Relaxed crystal structures

Zr4AgIn3 (I4/mmm), relaxed in r2SCAN:
{"group": "I4/mmm", "cell": {"a": 4.433, "c": 17.408}, "sites": [["Zr", "8g", 0, 0.5, 0.1232], ["Ag", "2a", 0, 0, 0], ["In", "2b", 0, 0, 0.5], ["In", "4e", 0, 0, 0.2497]]}

Zr4Ta2C5 (C2/m), relaxed in r2SCAN:
{"group": "C2/m", "cell": {"a": 5.711, "b": 9.749, "c": 5.692, "beta": 110.96}, "sites": [["Zr", "8j", 0.246, 0.1752, 0.2504], ["Ta", "4i", 0.2295, 0, 0.7725], ["C", "2a", 0, 0, 0], ["C", "4g", 0, 0.3395, 0], ["C", "4h", 0, 0.1579, 0.5]]}

Zr2TaC3 (Immm), relaxed in r2SCAN:
{"group": "Immm", "cell": {"a": 3.262, "b": 9.813, "c": 4.618}, "sites": [["Ta", "2a", 0, 0, 0], ["Zr", "4g", 0, 0.333, 0], ["C", "2c", 0.5, 0.5, 0], ["C", "4h", 0, 0.3408, 0.5]]}

Zr6P2N (C2/m), relaxed in r2SCAN:
{"group": "C2/m", "cell": {"a": 10.879, "b": 3.502, "c": 8.448, "beta": 91.18}, "sites": [["Zr", "4i", 0.0618, 0, 0.7497], ["Zr", "4i", 0.359, 0, 0.5563], ["Zr", "4i", 0.3655, 0, 0.9504], ["P", "4i", 0.2488, 0, 0.2509], ["N", "2a", 0, 0, 0]]}

HfZr5N3 (Cmmm), relaxed in r2SCAN:
{"group": "Cmmm", "cell": {"a": 7.662, "b": 22.836, "c": 3.294}, "sites": [["Hf", "4i", 0, 0.0984, 0], ["Zr", "4h", 0.2039, 0, 0.5], ["Zr", "4i", 0, 0.2341, 0], ["Zr", "4i", 0, 0.4321, 0], ["Zr", "8q", 0.2038, 0.3336, 0.5], ["N", "2a", 0, 0, 0], ["N", "2c", 0.5, 0, 0.5], ["N", "4i", 0, 0.333, 0], ["N", "4j", 0, 0.1646, 0.5]]}

Zr6P2N (P-62m), relaxed in r2SCAN:
{"group": "P-62m", "cell": {"a": 7.291, "c": 3.403}, "sites": [["Zr", "3g", 0.2396, 0, 0.5], ["Zr", "3f", 0.578, 0, 0], ["P", "2d", "1/3", "2/3", 0.5], ["N", "1a", 0, 0, 0]]}
